Relaxed structures from a DFT study of these cases:
- an O vacancy with added H near the interface of HfO2 on Si(001)
- an O vacancy near the interface of HfO2 on Si(001)

They can include metastable forms and reference structures, such as a clean host or a free molecule. Learned potentials proposed many of the starting structures, and made any amorphous part.

A periodic cell (H5Hf39O89Si104, charge -1), relaxed in HSE06:
237
Lattice="10.8885 0 0 0 10.8885 0 -0.3885 -0.5417 31.6355" pbc="T T T"
O 6.516 9.596 0.01
O 1.346 9.349 0.184
O 1.188 4.137 0.32
Si 7.65 8.401 0.409
Si 0.174 10.476 0.403
Si 5.406 10.747 0.471
Si 2.406 3.07 0.566
Si 5.844 4.969 0.741
Si 10.871 5.189 0.664
Si 2.41 8.228 0.714
Si 7.457 3.181 0.785
Si 1.236 1.31 1.694
Si 9.344 9.481 1.714
Si 6.56 1.347 1.905
Si 3.985 4.101 1.942
Si 6.7 6.801 1.906
Si 3.946 9.52 1.89
Si 9.312 4.036 1.953
Si 1.148 6.748 1.98
Si 8.035 -0.022 3.142
Si 2.555 0.016 3.188
Si 10.73 2.602 3.159
Si 5.285 8.128 3.238
Si 10.637 8.15 3.216
Si 5.22 2.664 3.313
Si 2.593 5.439 3.282
Si 8.05 5.478 3.31
Si 1.195 4.012 4.539
Si 1.163 9.521 4.532
Si 6.671 9.512 4.54
Si 3.872 1.314 4.644
Si 9.366 1.306 4.564
Si 6.631 4.071 4.591
Si 3.916 6.807 4.631
Si 9.384 6.806 4.668
Si 5.29 -0.048 5.926
Si 10.706 -0.04 5.937
Si 8.003 2.687 5.917
Si 10.757 5.393 5.933
Si 2.519 8.164 5.928
Si 2.519 2.69 5.964
Si 5.268 5.418 5.964
Si 7.986 8.165 5.957
Si 1.16 1.327 7.305
Si 6.636 1.327 7.291
Si 3.896 4.05 7.312
Si 9.366 4.048 7.275
Si 1.2 6.767 7.309
Si 6.631 6.794 7.302
Si 3.908 9.495 7.28
Si 9.35 9.502 7.319
Si 2.547 -0.033 8.627
Si 8.009 5.422 8.619
Si 7.982 -0.031 8.673
Si 5.264 2.68 8.654
Si 10.699 2.694 8.657
Si 2.549 5.407 8.684
Si 5.247 8.129 8.652
Si 10.704 8.122 8.658
Si 3.879 1.317 10.008
Si 9.343 1.344 10.018
Si 1.171 4.037 10.036
Si 6.642 4.075 9.968
Si 3.923 6.759 10.034
Si 9.351 6.753 10.022
Si 1.201 9.488 9.986
Si 6.594 9.491 10.02
Si 10.744 -0.018 11.329
Si 7.981 2.738 11.34
Si 5.22 -0.037 11.379
Si 2.526 2.661 11.393
Si 5.289 5.381 11.377
Si 10.714 5.406 11.402
Si 2.542 8.121 11.355
Si 7.935 8.083 11.351
Si 9.34 9.488 12.579
Si 6.549 1.432 12.651
Si 3.919 4.015 12.723
Si 1.237 6.746 12.742
Si 3.864 9.465 12.75
Si 1.172 1.307 12.787
Si 9.337 4.051 12.76
Si 6.612 6.723 12.791
Si 7.978 0.046 13.801
Si 10.676 8.14 13.948
Si -0.161 2.733 14.131
Si 2.631 5.364 14.118
Si 5.205 8.084 14.11
Si 2.531 -0.075 14.155
Si 5.205 2.677 14.17
Si 7.982 5.361 14.18
Si 6.659 9.596 15.129
Si 9.239 1.321 15.288
Si 9.453 6.757 15.391
Si 1.103 9.41 15.419
Si 1.298 4.006 15.52
Si 3.862 1.27 15.577
Si 6.57 4.034 15.582
Si 3.932 6.716 15.605
Si 8.104 8.355 16.408
Si 10.329 -0.276 16.565
Si 1.976 7.587 16.611
Si 5.509 -0.013 16.722
Si 7.655 2.293 16.743
Si 0.334 5.824 16.67
Si 2.182 2.267 16.901
Si 5.199 5.28 17.093
O 9.16 9.482 17.173
O 6.592 1.124 17.266
O 6.957 7.69 17.305
H 4.161 4.272 17.477
H 8.345 2.824 17.942
H 2.164 7.995 18.022
O 4.999 9.911 17.966
O 10.511 0.376 18.06
O -0.036 5.43 18.192
O 2.684 2.647 18.485
O 5.8 5.804 18.547
Hf 5.991 7.997 19.041
Hf 1.069 1.449 19.282
Hf 9.227 10.226 19.315
O 7.734 8.945 19.415
O 1.712 10.361 19.488
O 3.915 7.894 19.581
O 10.616 2.839 19.747
Hf 3.692 10.001 19.704
O 8.077 0.888 19.874
Hf 10.127 4.853 19.934
O 8.593 6.147 19.867
O 4.328 1.046 20.023
O 5.953 3.015 20.021
Hf 3.911 3.171 20.207
O 10.131 8.742 20.307
Hf 6.832 4.956 20.442
O 2.496 4.621 20.53
O 8.516 3.76 20.593
O 5.508 9.728 20.626
O 10.516 0.39 20.742
Hf 6.251 0.913 20.78
O 6.53 7.126 20.763
O 2.092 2.012 21.038
O 4.829 5.069 21.063
Hf 3.336 6.624 21.141
Hf 8.396 7.841 21.171
Hf 9.246 2.007 21.325
Hf 0.85 9.615 21.448
O 0.328 5.277 21.537
O 1.518 7.66 21.575
O 2.927 10.079 21.62
O 7.642 9.886 21.892
O 7.347 1.943 22.172
O 4.048 2.888 22.27
Hf 1.655 3.812 22.27
O 4.421 7.686 22.332
O 9.144 6.358 22.438
O -0.227 2.823 22.548
O 6.916 4.938 22.495
O 5.263 0.482 22.651
Hf 3.208 0.897 22.692
Hf 5.714 9.108 22.738
O 10.189 8.741 22.847
O 3.051 5.449 22.947
Hf 0.168 6.778 22.988
Hf 5.026 4.528 23.215
O 1.064 -0.258 23.268
O 7.423 7.966 23.26
O 9.234 0.761 23.404
O 2.035 2.25 23.661
Hf 8.628 9.754 23.712
Hf 7.839 6.011 24.018
Hf 0.211 1.481 24.073
Hf 6.795 1.497 24.073
O 0.871 5.052 24.057
O 6.015 3.255 24.403
O 1.643 7.728 24.351
O 6.678 10.365 24.437
O 3.316 -0.248 24.465
O 5.737 5.993 24.518
O 9.944 6.656 24.845
O 4.985 8.585 24.753
Hf 2.624 5.99 24.94
O 3.676 4.24 25.094
O 8.557 4.423 25.221
Hf 1.671 9.596 25.222
O 0.25 2.859 25.535
O 5.134 1.348 25.586
O 8.863 9.608 25.707
O 0.744 0.41 25.787
O 7.994 1.512 25.767
Hf 10.522 4.804 25.761
O 7.658 7.033 25.858
Hf 4.809 10.281 25.856
Hf 5.682 7.255 26.099
Hf 4.383 2.993 26.406
O 1.42 5.642 26.543
O 3.664 6.823 26.496
Hf 9.424 7.771 26.561
O 0.352 8.727 26.722
Hf 7.803 3.287 26.842
O 3.075 9.489 26.751
O 5.94 4.174 26.913
O 6.234 9.195 27.049
Hf 8.025 -0.131 27.302
Hf 0.49 1.825 27.348
O 2.516 2.69 27.35
O 9.782 3.382 27.356
O 9.915 5.991 27.514
O 4.514 0.322 27.932
O 9.839 0.488 27.861
O 7.127 1.704 28.029
Hf 2.323 6.634 28.105
O 6.104 6.732 28.13
O 8.915 8.895 28.214
O 1.449 0.21 28.545
O 7.833 4.33 28.737
O 3.676 5.277 28.695
Hf -0.058 9.716 28.677
Hf 3.13 9.915 28.735
O 4.738 2.943 28.782
Hf 5.857 4.879 28.889
Hf 10.09 4.616 29.018
O 1.666 8.441 28.967
O 0.535 2.967 29.086
O 6.963 -0.443 29.177
Hf 2.508 3.606 29.167
O 1.206 5.346 29.19
Hf 6.391 8.487 29.172
Hf 5.653 1.156 29.273
O 4.426 8.515 29.3
O 7.492 7.384 30.519
O 10.238 10.224 30.52
O 4.525 0.051 30.713
O 2.762 2.435 30.766
O 5.39 4.835 30.816
H 7.286 2.287 30.948
O 9.787 5.098 30.922
H 2.671 7.004 31.198

A periodic cell (H4Hf39O90Si104), relaxed in r2SCAN:
237
Lattice="10.8885 0 0 0 10.8885 0 -0.3885 -0.5417 31.6355" pbc="T T T"
O 1.331 9.403 0.189
O 1.185 4.201 0.254
Si 7.661 8.441 0.396
Si 0.129 10.494 0.446
Si 5.38 10.757 0.429
Si 2.379 3.106 0.545
Si 10.835 5.214 0.628
Si 7.427 3.211 0.723
Si 5.82 5.016 0.714
Si 2.382 8.25 0.7
Si 1.211 1.35 1.68
Si 9.316 9.505 1.751
Si 6.532 1.378 1.853
Si 3.962 4.141 1.916
Si 9.289 4.051 1.919
Si 6.69 6.838 1.884
Si 3.936 9.533 1.865
Si 1.109 6.775 1.956
Si 7.999 0.022 3.136
Si 10.708 2.637 3.15
Si 2.549 0.047 3.162
Si 5.279 8.159 3.227
Si 10.625 8.172 3.228
Si 5.205 2.699 3.284
Si 2.567 5.475 3.261
Si 8.043 5.506 3.286
Si 1.179 4.047 4.529
Si 6.653 9.547 4.539
Si 1.161 9.554 4.523
Si 3.864 1.345 4.623
Si 9.348 1.341 4.556
Si 6.622 4.101 4.572
Si 3.9 6.836 4.615
Si 9.371 6.824 4.667
Si 5.277 -0.011 5.926
Si 10.7 -0.005 5.927
Si 2.512 2.721 5.948
Si 7.995 2.725 5.915
Si 10.75 5.422 5.938
Si 2.517 8.198 5.926
Si 5.26 5.45 5.95
Si 7.976 8.196 5.95
Si 1.16 1.36 7.3
Si 6.631 1.36 7.292
Si 3.89 4.079 7.301
Si 9.362 4.078 7.283
Si 1.198 6.801 7.31
Si 6.623 6.825 7.298
Si 3.905 9.529 7.287
Si 9.347 9.534 7.31
Si 2.546 0.005 8.635
Si 8.007 5.46 8.623
Si 7.987 0.001 8.674
Si 5.258 2.715 8.654
Si 10.705 2.725 8.663
Si 2.555 5.438 8.682
Si 5.249 8.163 8.66
Si 10.703 8.162 8.657
Si 3.888 1.347 10.024
Si 9.354 1.37 10.025
Si 1.182 4.071 10.042
Si 6.636 4.111 9.967
Si 3.925 6.79 10.043
Si 9.352 6.796 10.026
Si 1.199 9.527 9.993
Si 6.606 9.521 10.03
Si 7.985 2.775 11.327
Si 5.239 -0.009 11.397
Si 10.746 0.007 11.357
Si 2.537 2.696 11.41
Si 5.304 5.423 11.393
Si 10.732 5.457 11.398
Si 7.944 8.12 11.38
Si 2.544 8.16 11.358
Si 9.354 9.508 12.628
Si 6.595 1.454 12.661
Si 3.938 4.052 12.738
Si 9.33 4.115 12.726
Si 1.188 1.335 12.807
Si 1.238 6.805 12.76
Si 6.622 6.76 12.828
Si 3.885 9.474 12.759
Si 7.994 0.063 13.856
Si 10.673 8.157 14.023
Si 10.688 2.784 14.084
Si 2.67 5.448 14.113
Si 2.554 -0.079 14.166
Si 5.275 2.73 14.162
Si 8.022 5.408 14.205
Si 5.202 8.101 14.164
Si 6.662 9.614 15.17
Si 9.256 1.367 15.313
Si 1.228 4.142 15.414
Si 3.98 1.263 15.521
Si 9.435 6.8 15.495
Si 1.117 9.416 15.472
Si 6.637 4.065 15.601
Si 3.952 6.718 15.703
Si 8.079 8.411 16.506
Si -0.096 0.207 16.586
Si 2.338 2.476 16.63
Si 2.002 7.62 16.709
Si 5.555 0 16.797
Si 7.687 2.321 16.787
Si 0.342 5.874 16.755
O 1.167 1.3 16.882
Si 5.267 5.219 17.176
O 6.623 1.155 17.349
O 6.839 7.705 17.285
O 8.996 9.481 17.338
O 4.328 4.009 17.712
H 8.364 2.869 17.991
H 2.193 8.026 18.123
O 5.025 9.942 18.062
O 10.4 0.407 18.186
O 2.402 2.673 18.274
O 0.084 5.372 18.287
O 5.904 5.803 18.622
Hf 5.981 7.948 19.048
Hf 1.013 1.472 19.241
Hf 9.111 10.188 19.276
O 7.685 8.836 19.509
Hf 3.919 3.313 19.588
O 1.787 10.448 19.552
O 10.519 2.838 19.714
O 3.965 8.054 19.735
O 4.379 1.218 19.807
O 8.688 6.164 19.79
Hf 3.781 10.157 19.828
O 8.027 0.929 19.942
Hf 10.236 4.87 20.035
O 5.927 3.215 20.105
O 10.221 8.792 20.18
Hf 6.947 5.015 20.424
O 3.758 5.054 20.506
O 2.136 2.611 20.699
O 8.56 3.841 20.655
O 10.579 0.445 20.835
Hf 6.225 1.176 20.769
O 6.546 7.045 20.827
O 5.572 9.958 20.79
Hf 8.55 7.783 21.148
Hf 9.305 2.056 21.327
Hf 3.416 6.875 21.332
O 0.824 5.229 21.412
Hf 0.822 9.665 21.451
O 1.624 7.759 21.645
O 2.846 10.475 21.788
O 7.947 9.788 21.874
O 7.373 2.148 22.163
O 9.268 6.026 22.316
Hf 1.926 3.669 22.373
O 6.671 4.918 22.471
O 4.572 7.896 22.457
O -0.127 2.832 22.564
O 4.047 2.852 22.555
O 10.167 8.403 22.569
O 5.526 0.521 22.765
Hf 6.022 9.189 22.786
O 3.275 5.415 23.031
Hf 0.274 6.618 22.959
Hf 3.551 0.826 23.206
O 7.627 7.883 23.241
O 9.164 0.896 23.348
O 0.445 10.297 23.527
O 1.968 1.961 23.59
Hf 5.087 4.26 23.584
Hf 9.027 9.73 23.625
Hf 7.15 1.4 24.002
Hf 7.864 5.977 23.955
O 0.966 4.936 24.062
Hf 0.132 1.453 24.153
O 1.608 7.586 24.393
O 7.09 10.338 24.384
O 3.104 10.226 24.507
O 5.76 5.937 24.601
O 6.232 3.04 24.774
O 9.962 6.592 24.785
O 5.192 8.72 24.82
Hf 2.682 5.898 25.01
O 8.567 4.388 25.145
O 4.56 1.203 25.298
O 3.709 4.081 25.252
Hf 1.454 9.433 25.364
O 0.323 2.832 25.57
O 9.134 9.535 25.637
O 8.301 1.483 25.756
Hf 10.535 4.749 25.755
O 7.672 7.006 25.799
O 0.737 0.381 25.882
Hf 4.559 10.217 26.029
Hf 5.712 7.269 26.117
O 3.676 6.858 26.49
Hf 4.421 2.782 26.607
O 1.411 5.597 26.558
Hf 9.391 7.681 26.582
Hf 7.681 3.297 26.705
O 5.833 4.263 26.936
O 0.384 8.493 26.919
O 2.929 9.437 26.92
O 6.269 9.32 27.044
Hf 7.98 -0.155 27.082
O 9.696 3.315 27.317
Hf 0.416 1.784 27.418
O 2.487 2.676 27.437
O 6.583 1.638 27.469
O 9.85 5.903 27.468
O 9.742 0.436 27.895
O 4.324 0.415 27.956
Hf 2.238 6.696 28.121
O 6.188 6.822 28.133
O 8.783 8.841 28.165
O 1.334 0.197 28.637
O 7.753 4.224 28.68
O 3.608 5.366 28.736
O 4.718 2.999 28.844
Hf -0.152 9.701 28.759
Hf 5.821 4.962 28.869
Hf 9.995 4.56 28.999
Hf 3.072 9.93 28.955
O 7.022 -0.251 29.125
O 0.46 2.98 29.114
O 1.652 8.462 29.142
Hf 5.604 1.185 29.246
Hf 2.437 3.673 29.191
O 1.105 5.392 29.163
O 4.524 8.615 29.228
Hf 6.52 8.6 29.169
O 7.574 7.448 30.505
O 10.112 10.184 30.562
O 4.429 0.033 30.651
O 2.73 2.445 30.735
O 5.381 4.931 30.797
H 7.222 2.314 30.869
O 9.705 5.089 30.888
H 2.636 7.022 31.179
O 6.147 9.11 31.553

A periodic cell (H5Hf39O90Si104, net moment 1 μB), relaxed in r2SCAN:
238
Lattice="10.8885 0 0 0 10.8885 0 -0.3885 -0.5417 31.6355" pbc="T T T"
O 1.307 9.359 0.176
O 1.19 4.155 0.304
Si 7.639 8.396 0.382
Si 0.15 10.506 0.396
Si 5.356 10.722 0.421
Si 2.414 3.088 0.539
Si 7.458 3.184 0.732
Si 5.84 4.978 0.714
Si 10.872 5.203 0.667
Si 2.38 8.233 0.679
Si 1.24 1.327 1.675
Si 9.325 9.492 1.693
Si 6.534 1.349 1.837
Si 9.303 4.034 1.931
Si 3.983 4.119 1.926
Si 6.701 6.801 1.891
Si 3.922 9.511 1.869
Si 1.146 6.76 1.977
Si 8.01 -0.009 3.105
Si 10.731 2.611 3.142
Si 2.549 0.024 3.17
Si 5.28 8.132 3.215
Si 10.626 8.166 3.198
Si 5.221 2.669 3.28
Si 2.594 5.453 3.271
Si 8.05 5.479 3.295
Si 9.355 1.312 4.532
Si 1.193 4.025 4.521
Si 1.156 9.533 4.514
Si 6.662 9.524 4.516
Si 3.876 1.323 4.616
Si 6.629 4.071 4.571
Si 3.916 6.817 4.617
Si 9.384 6.814 4.647
Si 5.29 -0.034 5.912
Si 10.697 -0.028 5.92
Si 2.526 2.703 5.944
Si 8.006 2.696 5.903
Si 5.269 5.426 5.949
Si 10.759 5.407 5.921
Si 2.518 8.178 5.915
Si 7.984 8.178 5.937
Si 1.163 1.34 7.278
Si 6.64 1.336 7.278
Si 3.9 4.062 7.301
Si 9.37 4.059 7.257
Si 1.203 6.781 7.295
Si 6.634 6.804 7.28
Si 3.91 9.51 7.264
Si 9.349 9.511 7.305
Si 2.548 -0.015 8.614
Si 5.274 2.694 8.65
Si 10.712 2.71 8.642
Si 8.013 5.435 8.608
Si 5.254 8.144 8.637
Si 7.987 -0.019 8.671
Si 2.555 5.425 8.681
Si 10.709 8.136 8.656
Si 3.884 1.331 9.996
Si 9.362 1.359 10.001
Si 1.178 4.051 10.025
Si 6.654 4.089 9.962
Si 3.932 6.783 10.024
Si 9.352 6.763 10.012
Si 1.208 9.509 9.975
Si 6.599 9.497 10.011
Si -0.135 -0.001 11.333
Si 8.014 2.757 11.339
Si 5.223 -0.029 11.377
Si 2.542 2.683 11.394
Si 5.303 5.405 11.372
Si 10.716 5.416 11.403
Si 7.942 8.096 11.361
Si 2.557 8.157 11.357
Si 6.581 1.432 12.614
Si 9.355 9.498 12.58
Si 3.939 4.039 12.713
Si 1.24 6.774 12.712
Si 1.189 1.327 12.783
Si 9.357 4.065 12.783
Si 6.622 6.733 12.798
Si 3.876 9.489 12.773
Si 7.987 0.049 13.821
Si 10.689 8.153 13.962
Si 5.28 2.704 14.132
Si 2.643 5.421 14.092
Si 5.21 8.088 14.139
Si 2.538 -0.031 14.186
Si -0.138 2.728 14.162
Si 7.988 5.372 14.209
Si 6.665 9.6 15.141
Si 9.236 1.33 15.309
Si 9.459 6.771 15.402
Si 1.118 9.424 15.43
Si 3.962 1.309 15.528
Si 1.296 4.098 15.487
Si 6.591 4.032 15.611
Si 3.917 6.731 15.63
Si 8.092 8.346 16.455
Si 10.323 -0.284 16.567
Si 0.336 5.874 16.723
Si 1.987 7.629 16.664
Si 5.538 -0.012 16.758
Si 7.679 2.302 16.804
Si 2.891 2.956 16.869
Si 5.125 5.209 17.112
O 9.17 9.483 17.176
O 6.625 1.114 17.303
O 6.946 7.646 17.312
O 4.002 4.023 17.502
O 4.976 9.891 17.935
O 10.586 0.413 18.02
H 8.376 2.839 17.995
H 2.186 8.051 18.067
O 2.302 2.269 18.206
O -0.011 5.409 18.217
O 5.697 5.759 18.532
Hf 5.966 7.981 19.075
Hf 9.236 10.218 19.319
O 7.727 8.965 19.384
Hf 1.01 1.398 19.482
O 1.673 10.284 19.53
O 3.903 7.874 19.584
O 10.581 2.835 19.75
Hf 3.672 9.99 19.719
O 8.583 6.135 19.836
O 8.09 0.888 19.855
O 4.365 1.046 19.912
O 6.004 3.021 20.019
Hf 10.121 4.852 19.983
Hf 3.995 3.151 20.307
O 10.123 8.729 20.299
O 2.52 4.536 20.496
Hf 6.852 4.936 20.493
O 5.503 9.684 20.593
O 8.53 3.766 20.673
O 10.491 0.369 20.776
Hf 6.266 0.832 20.782
O 6.533 7.109 20.752
O 2.12 1.965 21.068
O 4.84 5.043 21.109
Hf 3.335 6.593 21.18
Hf 8.404 7.838 21.184
Hf 9.209 1.991 21.382
O 0.381 5.295 21.514
Hf 0.871 9.576 21.482
O 1.541 7.653 21.556
O 2.968 10.071 21.631
O 7.622 9.907 21.871
O 7.309 1.916 22.163
O 4.102 2.843 22.294
Hf 1.654 3.817 22.297
O 4.444 7.65 22.33
O 9.174 6.36 22.406
O -0.212 2.806 22.517
O 6.955 4.943 22.509
O 5.248 0.422 22.633
Hf 3.199 0.849 22.792
O 10.197 8.759 22.84
Hf 5.711 9.094 22.772
O 3.016 5.419 22.98
Hf 0.202 6.789 23.011
O 1.109 -0.248 23.246
O 7.447 7.969 23.236
Hf 5.059 4.539 23.277
O 9.209 0.762 23.389
O 2.035 2.277 23.691
Hf 8.626 9.738 23.73
O 0.773 5.046 24.019
Hf 0.199 1.469 24.082
Hf 6.824 1.48 24.094
Hf 7.914 6.005 24.056
O 1.655 7.724 24.316
O 6.104 3.256 24.393
O 6.673 10.342 24.443
O 3.324 -0.271 24.509
O 5.83 5.987 24.52
O 9.944 6.697 24.842
O 4.989 8.568 24.755
O 3.799 4.217 25.07
Hf 2.525 5.838 25.079
O 8.619 4.441 25.246
Hf 1.676 9.537 25.276
O 0.075 2.802 25.51
O 5.147 1.333 25.556
O 8.859 9.621 25.707
O 0.824 0.437 25.772
O 8.017 1.506 25.768
Hf -0.261 4.852 25.844
O 7.691 7.086 25.86
Hf 4.823 10.258 25.883
H 1.668 4.372 26.026
Hf 5.697 7.227 26.094
Hf 4.422 2.963 26.429
O 3.732 6.685 26.498
O 1.195 6.397 26.589
Hf 9.476 7.764 26.589
O 0.302 8.913 26.745
Hf 7.858 3.292 26.833
O 3.09 9.413 26.794
O 5.985 4.158 26.903
O 6.234 9.184 27.064
Hf 8.042 -0.147 27.312
Hf 0.498 1.838 27.327
O 2.558 2.631 27.35
O 9.822 3.408 27.399
O 9.804 5.985 27.577
O 4.519 0.321 27.915
O 9.843 0.525 27.856
O 7.121 1.684 28.011
Hf 2.385 6.748 28.143
O 6.152 6.711 28.117
O 8.916 8.916 28.225
O 1.466 0.237 28.557
O 3.697 5.253 28.674
Hf -0.058 9.76 28.69
O 4.767 2.931 28.781
O 7.836 4.279 28.78
Hf 3.133 9.947 28.787
Hf 5.875 4.865 28.873
Hf 10.103 4.63 29.047
O 1.638 8.502 29.031
O 0.565 2.969 29.104
Hf 2.528 3.613 29.134
O 1.224 5.364 29.107
O 6.948 -0.464 29.204
O 4.375 8.424 29.24
Hf 6.364 8.464 29.152
Hf 5.669 1.151 29.258
O 7.495 7.374 30.5
O 10.196 10.299 30.536
O 4.433 -0.03 30.646
O 2.803 2.455 30.762
O 5.375 4.877 30.806
H 7.308 2.299 30.9
O 9.786 5.16 30.948
H 2.635 7.006 31.161
O 6.084 9.025 31.621

A periodic cell (H5Hf39O90Si104, net moment 1 μB), relaxed in r2SCAN:
238
Lattice="10.8885 0 0 0 10.8885 0 -0.3885 -0.5417 31.6355" pbc="T T T"
O 1.328 9.341 0.145
O 1.212 4.152 0.246
Si 7.632 8.358 0.38
Si 0.161 10.472 0.413
Si 5.346 10.681 0.426
Si 2.406 3.058 0.557
Si 7.439 3.165 0.729
Si 5.827 4.965 0.726
Si 10.878 5.177 0.653
Si 2.384 8.209 0.69
Si 1.234 1.303 1.692
Si 9.32 9.462 1.69
Si 6.529 1.318 1.83
Si 9.309 4.009 1.918
Si 3.975 4.097 1.933
Si 6.696 6.781 1.903
Si 3.922 9.482 1.887
Si 1.139 6.736 1.976
Si 8.01 -0.033 3.109
Si 2.554 0.006 3.187
Si 10.725 2.593 3.156
Si 5.284 8.112 3.238
Si 10.625 8.142 3.206
Si 5.22 2.644 3.283
Si 2.588 5.433 3.281
Si 8.059 5.456 3.296
Si 9.354 1.289 4.548
Si 1.194 4.005 4.542
Si 1.157 9.511 4.529
Si 6.668 9.505 4.537
Si 3.879 1.306 4.638
Si 6.634 4.049 4.578
Si 3.915 6.793 4.636
Si 9.386 6.792 4.663
Si 5.296 -0.051 5.93
Si 10.701 -0.047 5.934
Si 8.01 2.677 5.916
Si 10.764 5.391 5.94
Si 2.523 8.159 5.931
Si 2.53 2.685 5.965
Si 5.277 5.404 5.961
Si 7.992 8.158 5.954
Si 1.166 1.32 7.303
Si 6.646 1.32 7.301
Si 3.908 4.045 7.326
Si 9.375 4.041 7.279
Si 1.21 6.765 7.32
Si 6.64 6.785 7.303
Si 3.916 9.491 7.287
Si 9.357 9.494 7.329
Si 2.557 -0.032 8.631
Si 8.024 5.421 8.624
Si 7.996 -0.033 8.686
Si 5.283 2.678 8.669
Si 10.717 2.694 8.659
Si 2.566 5.413 8.697
Si 5.262 8.126 8.654
Si 10.719 8.121 8.674
Si 3.892 1.314 10.02
Si 9.367 1.345 10.028
Si 1.186 4.04 10.047
Si 6.667 4.077 9.986
Si 9.365 6.748 10.038
Si 1.221 9.493 10.004
Si 6.607 9.485 10.032
Si 3.943 6.77 10.053
Si -0.124 -0.011 11.342
Si 5.234 -0.04 11.386
Si 2.551 2.671 11.399
Si 8.023 2.747 11.354
Si 5.316 5.391 11.384
Si 10.736 5.407 11.415
Si 2.573 8.142 11.378
Si 7.956 8.085 11.363
Si 6.584 1.426 12.635
Si 9.363 9.492 12.591
Si 3.952 4.02 12.731
Si 1.263 6.757 12.744
Si 1.201 1.32 12.8
Si 9.378 4.055 12.802
Si 6.637 6.724 12.81
Si 3.894 9.482 12.799
Si 8 0.047 13.792
Si 10.704 8.148 13.936
Si 5.274 2.685 14.133
Si 2.668 5.399 14.093
Si 5.237 8.079 14.139
Si 2.55 -0.03 14.189
Si -0.113 2.722 14.173
Si 8.008 5.368 14.199
Si 6.696 9.603 15.143
Si 9.241 1.318 15.299
Si 9.489 6.772 15.387
Si 1.123 9.422 15.415
Si 1.331 4.089 15.526
Si 3.966 1.298 15.577
Si 6.603 4.014 15.595
Si 3.941 6.714 15.634
Si 8.143 8.352 16.397
Si 10.342 -0.281 16.538
Si 2.001 7.625 16.629
Si 5.569 -0.014 16.733
Si 0.358 5.885 16.675
Si 7.683 2.286 16.771
Si 2.93 2.966 16.902
Si 5.159 5.193 17.081
O 9.201 9.488 17.209
O 6.638 1.107 17.348
O 7.027 7.645 17.318
O 4.056 4.012 17.614
O 10.617 0.429 18.022
H 8.386 2.84 17.959
H 2.184 8.071 18.033
O 5.025 9.882 17.969
O -0.022 5.446 18.198
O 2.394 2.348 18.343
O 5.764 5.756 18.514
Hf 5.981 8.008 18.967
Hf 9.238 10.223 19.288
Hf 0.995 1.399 19.447
O 7.711 8.992 19.403
O 3.913 7.89 19.578
O 1.682 10.308 19.575
Hf 3.691 9.989 19.68
O 10.611 2.874 19.802
O 8.566 6.173 19.846
O 8.089 0.894 19.866
Hf 10.107 4.894 19.91
O 4.301 1.065 19.956
O 5.961 3.008 20.009
Hf 3.929 3.169 20.138
Hf 6.809 4.973 20.372
O 10.095 8.763 20.367
O 2.463 4.577 20.451
O 8.492 3.785 20.579
O 5.49 9.747 20.622
Hf 6.244 0.913 20.747
O 6.486 7.138 20.707
O 10.477 0.399 20.768
O 4.804 5.059 21.011
O 2.05 1.983 21.119
Hf 3.35 6.64 21.127
Hf 8.329 7.853 21.149
Hf 9.206 2.039 21.318
O 0.315 5.32 21.517
Hf 0.869 9.618 21.483
O 1.532 7.669 21.599
O 2.991 10.055 21.642
O 7.626 9.894 21.903
O 7.329 1.943 22.152
O 4.056 2.874 22.203
Hf 1.612 3.873 22.178
O 4.43 7.66 22.336
O 6.911 4.994 22.44
O 9.151 6.424 22.438
O 5.252 0.48 22.634
O -0.218 2.806 22.561
Hf 3.223 0.867 22.698
Hf 5.683 9.136 22.744
O 3.048 5.398 22.927
Hf 0.174 6.811 23.018
O 10.284 8.823 22.972
O 1.128 -0.057 23.164
Hf 5.05 4.514 23.159
O 7.389 7.966 23.25
O 9.176 0.769 23.458
Hf 8.607 9.725 23.736
O 2.089 2.368 23.769
O 0.866 5.059 24.039
Hf 7.832 6.009 24.006
Hf 0.113 1.474 24.099
Hf 6.828 1.496 24.079
O 6.052 3.261 24.315
O 1.691 7.724 24.372
O 6.649 10.367 24.443
O 3.298 -0.192 24.498
H 2.534 2.93 24.457
O 5.679 5.969 24.514
O 4.945 8.605 24.753
Hf 2.652 5.964 24.945
O 9.947 6.672 24.852
O 3.568 4.082 25.128
O 8.556 4.428 25.203
Hf 1.68 9.569 25.306
O 0.283 2.868 25.536
O 5.163 1.379 25.609
O 8.832 9.616 25.726
O 0.703 0.394 25.765
O 8.014 1.525 25.776
Hf 10.527 4.82 25.77
O 7.646 7.042 25.824
Hf 4.804 10.302 25.883
Hf 5.671 7.267 26.089
Hf 4.389 2.949 26.539
O 1.425 5.665 26.539
O 3.68 6.797 26.489
Hf 9.404 7.775 26.582
O 0.344 8.717 26.719
Hf 7.804 3.292 26.847
O 3.068 9.492 26.783
O 5.939 4.184 26.892
O 6.221 9.207 27.051
Hf 8.008 -0.134 27.33
O 9.785 3.389 27.341
Hf 0.475 1.822 27.377
O 2.493 2.671 27.401
O 9.893 5.996 27.509
O 4.49 0.352 27.944
O 9.821 0.496 27.874
O 7.089 1.702 28.025
Hf 2.355 6.665 28.13
O 6.126 6.733 28.103
O 8.902 8.899 28.229
O 1.434 0.216 28.535
O 7.836 4.325 28.738
O 3.677 5.264 28.684
Hf -0.07 9.719 28.716
O 4.749 2.949 28.787
Hf 3.133 9.937 28.829
Hf 5.866 4.897 28.895
Hf 10.076 4.629 29.028
O 1.642 8.467 28.989
O 0.504 2.971 29.107
O 6.931 -0.451 29.198
Hf 2.473 3.622 29.206
O 1.196 5.371 29.176
O 4.355 8.406 29.201
Hf 6.348 8.468 29.194
Hf 5.649 1.159 29.313
O 7.477 7.333 30.48
O 10.217 10.254 30.526
O 4.405 -0.081 30.624
O 2.779 2.399 30.75
O 5.374 4.871 30.801
H 7.235 2.29 30.871
O 9.78 5.118 30.916
H 2.647 6.992 31.164
O 6.069 8.988 31.547
